Relaxed structures: P42/mnm RuO2(110) on Cmce KO(110)

3 cells of RuO2(110) on 2 of KO(110), with [1-10] along [001]; the film is strained by +2.9% and +1.7% in the plane and −1.0% along its normal. The learned potential PET-MAD placed the film on the substrate, for up to three pairs of terminations. DFT then relaxed up to 6 Å on each side of the interface, with the rest of the substrate held and the rest of the film rigid, and the same atoms of each slab alone.

The interface (32 K, 80 O and 24 Ru atoms), relaxed in r2SCAN+rVV10:
136
Lattice="0 6.4235 0 -9.6004 0 0 0 0 44.8" pbc="T T F"
K -5.899 5.008 7.182
K -1.098 5.008 7.182
O -8.292 5.947 7.34
O -3.492 5.947 7.34
K -4.888 1.607 8.027
K -0.088 1.607 8.027
O -7.378 0.432 8.125
O -2.578 0.432 8.125
O -5.748 3.647 9.531
O -0.948 3.647 9.531
K -8.173 4.822 9.648
K -3.373 4.822 9.648
O -4.888 2.761 10.403
O -0.088 2.761 10.403
K -7.256 1.616 10.466
K -2.456 1.616 10.466
K -5.689 4.818 11.984
K -0.889 4.818 11.984
O -8.079 5.98 11.994
O -3.279 5.98 11.994
O -7.196 0.443 12.845
O -2.396 0.443 12.845
K -9.586 1.606 12.855
K -4.786 1.606 12.855
O -5.592 3.655 14.392
O -0.792 3.655 14.392
K -8.002 4.818 14.382
K -3.202 4.818 14.382
O -9.509 2.768 15.244
O -4.708 2.768 15.244
K -7.099 1.606 15.253
K -2.299 1.606 15.253
K -5.514 4.818 16.781
K -0.714 4.818 16.781
O -7.904 5.98 16.791
O -3.104 5.98 16.791
O -7.021 0.443 17.642
O -2.221 0.443 17.642
K -9.411 1.606 17.652
K -4.611 1.606 17.652
O -5.417 3.655 19.189
O -0.617 3.655 19.189
K -7.827 4.818 19.18
K -3.027 4.818 19.18
O -9.381 2.729 20.016
O -4.505 2.784 19.994
K -6.786 1.544 20.083
K -2.3 1.595 20.1
K -0.585 4.714 21.555
O -7.704 5.846 21.588
K -5.339 4.646 21.672
O -3.053 5.856 21.742
K -9.324 1.346 22.084
O -6.909 0.366 22.44
O -2.114 0.401 22.384
K -4.702 0.944 23.691
O -9.563 3.297 23.738
K -2.377 5.027 24.228
K -7.794 5.115 24.292
K -1.885 1.828 24.501
K -7.639 1.896 24.517
O -5.617 3.374 25.128
O -0.388 3.769 25.057
O -4.147 3.333 25.154
O -6.45 0.207 25.918
O -3.357 0.242 25.909
O -0.097 0.275 25.877
O -8.073 2.198 27.016
O -1.728 2.193 27.047
Ru -0.106 3.425 27.033
O -8.072 4.644 27.003
O -1.769 4.653 27.023
Ru -8.106 0.203 27.089
Ru -4.907 0.198 27.13
Ru -1.713 0.187 27.092
Ru -6.403 3.418 27.126
Ru -3.405 3.414 27.128
O -4.905 4.714 27.231
O -4.911 2.114 27.272
O -6.549 0.199 28.314
O -3.277 0.203 28.319
O -0.111 0.191 28.283
O -6.552 3.427 29.019
O -3.275 3.427 29.019
O -0.11 3.419 28.967
Ru -6.516 0.207 30.212
Ru -3.309 0.214 30.214
Ru -0.114 0.207 30.205
O -8.119 1.446 30.207
O -4.914 1.451 30.214
O -1.708 1.453 30.21
Ru -8.124 3.415 30.197
Ru -4.915 3.423 30.213
Ru -1.704 3.425 30.197
O -8.12 5.387 30.214
O -4.914 5.393 30.217
O -1.709 5.392 30.215
O -6.514 3.42 31.412
O -3.314 3.42 31.412
O -0.114 3.42 31.412
O -6.514 0.208 32.133
O -3.314 0.208 32.133
O -0.114 0.208 32.133
Ru -8.114 0.208 33.328
Ru -4.914 0.208 33.328
Ru -1.714 0.208 33.328
O -8.112 2.188 33.335
O -4.912 2.188 33.335
O -1.712 2.188 33.335
Ru -6.512 3.422 33.349
Ru -3.312 3.422 33.349
Ru -0.112 3.422 33.349
O -8.113 4.653 33.337
O -4.912 4.653 33.337
O -1.712 4.653 33.337
O -6.515 0.207 34.516
O -3.315 0.207 34.516
O -0.115 0.207 34.516
O -6.511 3.423 35.278
O -3.311 3.423 35.278
O -0.111 3.423 35.278
Ru -6.514 0.212 36.379
Ru -3.314 0.212 36.379
Ru -0.114 0.212 36.379
O -8.114 1.42 36.523
O -4.914 1.42 36.523
O -1.714 1.42 36.523
O -8.116 5.428 36.523
O -4.916 5.428 36.523
O -1.716 5.428 36.523
Ru -8.115 3.422 36.551
Ru -4.915 3.422 36.551
Ru -1.715 3.422 36.551
O -6.517 3.425 37.602
O -3.317 3.425 37.602
O -0.117 3.425 37.602

The strained slab of P42/mnm RuO2(110) alone (48 O and 24 Ru atoms), relaxed in r2SCAN+rVV10:
72
Lattice="0 6.4235 0 -9.6004 0 0 0 0 25.6" pbc="T T F"
O -6.713 0.158 6.985
O -3.513 0.159 6.985
O -0.312 0.158 6.986
Ru -8.313 0.158 8.025
Ru -5.113 0.158 8.025
Ru -1.913 0.158 8.025
O -8.313 2.156 8.085
O -5.112 2.156 8.085
O -1.913 2.156 8.086
O -8.313 4.583 8.085
O -5.113 4.583 8.085
O -1.913 4.583 8.086
Ru -6.713 3.369 8.217
Ru -3.513 3.37 8.217
Ru -0.313 3.37 8.217
O -6.713 0.156 9.319
O -3.513 0.157 9.319
O -0.313 0.157 9.319
O -6.713 3.369 10.067
O -3.513 3.37 10.067
O -0.313 3.37 10.067
Ru -6.715 0.156 11.223
Ru -3.514 0.157 11.223
Ru -0.314 0.157 11.223
O -8.314 1.394 11.232
O -5.115 1.394 11.233
O -1.915 1.394 11.232
O -8.315 5.342 11.23
O -5.114 5.342 11.232
O -1.914 5.343 11.231
Ru -8.313 3.368 11.25
Ru -5.113 3.368 11.25
Ru -1.913 3.368 11.25
O -6.713 3.369 12.439
O -3.513 3.369 12.439
O -0.312 3.369 12.439
O -6.713 0.158 13.16
O -3.513 0.158 13.16
O -0.313 0.158 13.16
Ru -8.313 0.158 14.355
Ru -5.113 0.158 14.355
Ru -1.913 0.158 14.355
O -8.311 2.138 14.363
O -5.111 2.138 14.363
O -1.911 2.138 14.363
Ru -6.711 3.372 14.377
Ru -3.511 3.372 14.377
Ru -0.311 3.372 14.377
O -8.312 4.602 14.365
O -5.111 4.602 14.365
O -1.911 4.602 14.365
O -6.714 0.157 15.544
O -3.514 0.157 15.544
O -0.314 0.157 15.544
O -6.71 3.373 16.306
O -3.51 3.373 16.306
O -0.31 3.373 16.306
Ru -6.713 0.162 17.407
Ru -3.513 0.162 17.407
Ru -0.313 0.162 17.407
O -8.313 1.37 17.55
O -5.113 1.37 17.55
O -1.913 1.37 17.55
Ru -8.314 3.372 17.579
Ru -5.114 3.372 17.579
Ru -1.914 3.372 17.579
O -8.315 5.377 17.55
O -5.115 5.377 17.55
O -1.915 5.377 17.55
O -6.716 3.375 18.63
O -3.515 3.375 18.63
O -0.315 3.375 18.63
